Relaxed structures from a DFT study of SiI2N(CH3)2 adsorbed on Si-terminated hexagonal MoSi2(10-11)

They can include metastable forms and reference structures, such as a clean host or a free molecule. Learned potentials proposed many of the starting structures, and made any amorphous part.

A slab (C2H6I2Mo18NSi43), relaxed in rev-vdW-DF2 with the first 27 atoms held:
72
Lattice="10.3614 0 0 -1.1248 10.3002 0 0 0 25" pbc="T T F"
Si 4.466 0.665 6
Si 9.451 2.389 6.018
Si 7.545 4.098 6
Si 2.169 5.822 6.018
Si 0.262 7.532 6
Si 5.248 9.255 6.018
Si 1.502 1.751 6.596
Si 4.58 5.184 6.596
Si 7.659 8.617 6.596
Si 7.383 1.099 7.139
Mo 5.476 2.832 7.148
Si 0.1 4.532 7.139
Mo 8.555 6.265 7.148
Si 3.179 7.965 7.139
Mo 1.273 9.699 7.148
Mo 9.818 0.487 7.717
Mo 2.536 3.92 7.717
Mo 5.614 7.354 7.717
Si 3.408 1.566 8.296
Mo 8.417 3.292 8.287
Si 6.487 4.999 8.296
Mo 1.134 6.726 8.287
Si -0.796 8.433 8.296
Mo 4.213 10.159 8.287
Si 0.491 2.657 8.839
Si 3.57 6.09 8.839
Si 6.649 9.524 8.839
Si 1.372 0.373 9.374
Si 6.356 2.093 9.432
Si 4.471 3.795 9.369
Si 9.45 5.536 9.425
Si 7.557 7.236 9.364
Si 2.171 8.973 9.441
Si 8.772 1.486 10.088
Si 1.492 4.903 10.071
Si 4.581 8.335 10.054
Mo 2.338 2.54 10.473
Mo 5.44 5.978 10.459
Mo 8.52 9.427 10.472
Si 7.351 4.265 10.572
Si 0.074 7.703 10.595
Si 4.28 0.799 10.663
Mo 2.519 7.055 11.142
Mo 6.732 0.181 11.183
Mo 9.778 3.644 11.19
Mo 5.251 3.05 11.609
Mo 8.341 6.485 11.599
Mo 1.077 9.895 11.712
Si 6.468 8.136 11.811
Si 0.325 1.29 11.852
Si 3.363 4.688 11.856
Si 7.648 2.435 12.231
Si 0.399 5.862 12.252
Si 3.571 9.153 12.401
Si 4.584 6.782 12.736
Si 8.803 0.076 12.82
Si 3.152 1.847 12.797
Si 1.445 3.501 12.835
Si 6.337 5.149 12.832
Si 9.214 8.561 12.808
Si 1.44 9.357 14.101
H 4.75 1.183 14.368
N 3.362 9.344 14.423
H 6.181 0.24 14.843
C 5.087 0.311 14.939
H 3.589 7.294 15.024
I 0.83 6.912 15.094
C 3.925 8.294 15.313
H 5.025 8.336 15.271
H 4.808 0.444 15.995
I 1.694 0.334 16.094
H 3.592 8.492 16.345

A slab (C2H6I2Mo18NSi43), relaxed in rev-vdW-DF2 with the first 27 atoms held:
72
Lattice="10.3614 0 0 -1.1248 10.3002 0 0 0 25" pbc="T T F"
Si 4.466 0.665 6
Si 9.451 2.389 6.018
Si 7.545 4.098 6
Si 2.169 5.822 6.018
Si 0.262 7.532 6
Si 5.248 9.255 6.018
Si 1.502 1.751 6.596
Si 4.58 5.184 6.596
Si 7.659 8.617 6.596
Si 7.383 1.099 7.139
Mo 5.476 2.832 7.148
Si 0.1 4.532 7.139
Mo 8.555 6.265 7.148
Si 3.179 7.965 7.139
Mo 1.273 9.699 7.148
Mo 9.818 0.487 7.717
Mo 2.536 3.92 7.717
Mo 5.614 7.354 7.717
Si 3.408 1.566 8.296
Mo 8.417 3.292 8.287
Si 6.487 4.999 8.296
Mo 1.134 6.726 8.287
Si -0.796 8.433 8.296
Mo 4.213 10.159 8.287
Si 0.491 2.657 8.839
Si 3.57 6.09 8.839
Si 6.649 9.524 8.839
Si 1.392 0.362 9.369
Si 6.371 2.103 9.425
Si 4.478 3.803 9.364
Si 9.454 5.539 9.441
Si 7.53 7.24 9.374
Si 2.152 8.959 9.432
Si 8.775 1.469 10.072
Si 1.502 4.902 10.054
Si 4.568 8.353 10.088
Mo 2.361 2.545 10.459
Mo 5.441 5.994 10.472
Mo 8.496 9.406 10.474
Si 4.272 0.831 10.572
Si 7.356 4.269 10.595
Si 0.076 7.665 10.664
Mo 9.801 3.62 11.143
Mo 6.699 0.211 11.19
Mo 2.529 7.048 11.183
Mo 5.262 3.052 11.598
Mo 1.047 9.916 11.61
Mo 8.359 6.46 11.712
Si 3.389 4.702 11.81
Si 0.285 1.254 11.856
Si 6.482 8.156 11.851
Si 3.444 9.301 12.232
Si 7.682 2.43 12.253
Si 0.491 5.717 12.402
Si 1.506 3.349 12.736
Si 8.728 0.066 12.834
Si 3.259 1.715 12.832
Si 6.133 5.128 12.807
Si 4.598 6.943 12.82
Si 9.31 8.712 12.8
Si 8.719 5.925 14.098
N 0.28 5.906 14.422
H 0.561 8.043 14.365
H 1.981 7.087 14.853
C 0.886 7.169 14.941
H 0.501 3.852 15.014
I 8.1 3.473 15.093
C 0.832 4.85 15.314
H 1.932 4.894 15.287
H 0.601 7.306 15.994
I 7.852 7.198 16.095
H 0.484 5.043 16.342

A slab (C2H6I2Mo18NSi43), relaxed in rev-vdW-DF2 with the first 27 atoms held:
72
Lattice="10.3614 0 0 -1.1248 10.3002 0 0 0 25" pbc="T T F"
Si 4.466 0.665 6
Si 9.451 2.389 6.018
Si 7.545 4.098 6
Si 2.169 5.822 6.018
Si 0.262 7.532 6
Si 5.248 9.255 6.018
Si 1.502 1.751 6.596
Si 4.58 5.184 6.596
Si 7.659 8.617 6.596
Si 7.383 1.099 7.139
Mo 5.476 2.832 7.148
Si 0.1 4.532 7.139
Mo 8.555 6.265 7.148
Si 3.179 7.965 7.139
Mo 1.273 9.699 7.148
Mo 9.818 0.487 7.717
Mo 2.536 3.92 7.717
Mo 5.614 7.354 7.717
Si 3.408 1.566 8.296
Mo 8.417 3.292 8.287
Si 6.487 4.999 8.296
Mo 1.134 6.726 8.287
Si -0.796 8.433 8.296
Mo 4.213 10.159 8.287
Si 0.491 2.657 8.839
Si 3.57 6.09 8.839
Si 6.649 9.524 8.839
Si 1.38 0.37 9.391
Si 6.357 2.096 9.43
Si 4.473 3.802 9.372
Si 9.447 5.543 9.416
Si 7.548 7.24 9.373
Si 2.175 8.973 9.434
Si 8.754 1.479 10.068
Si 1.502 4.9 10.057
Si 4.576 8.345 10.078
Mo 2.346 2.548 10.48
Mo 5.425 5.987 10.481
Mo 8.515 9.433 10.479
Si 4.269 0.827 10.633
Si 7.353 4.263 10.58
Si 0.075 7.729 10.588
Mo 6.719 0.182 11.18
Mo 9.782 3.636 11.166
Mo 2.5 7.059 11.156
Mo 5.278 3.055 11.609
Mo 8.34 6.478 11.607
Mo 1.04 9.949 11.709
Si 0.248 1.294 11.806
Si 3.413 4.721 11.842
Si 6.45 8.121 11.858
Si 0.379 5.826 12.149
Si 7.672 2.409 12.237
Si 3.479 9.217 12.271
Si 8.793 0.012 12.846
Si 3.268 1.872 12.83
Si 1.496 3.496 12.804
Si 6.311 5.168 12.828
Si 4.56 6.86 12.854
Si 9.247 8.474 12.883
Si 0.758 9.906 14.202
H 1.273 7.096 14.325
N -0.354 8.413 14.747
H -0.214 6.307 14.957
C 0.438 7.193 15.033
I 3.04 9.477 15.428
H 8.298 9.376 15.573
H 8.335 7.594 15.736
I 0.966 1.381 15.792
C 8.942 8.514 15.775
H 0.854 7.26 16.051
H 9.394 8.617 16.773
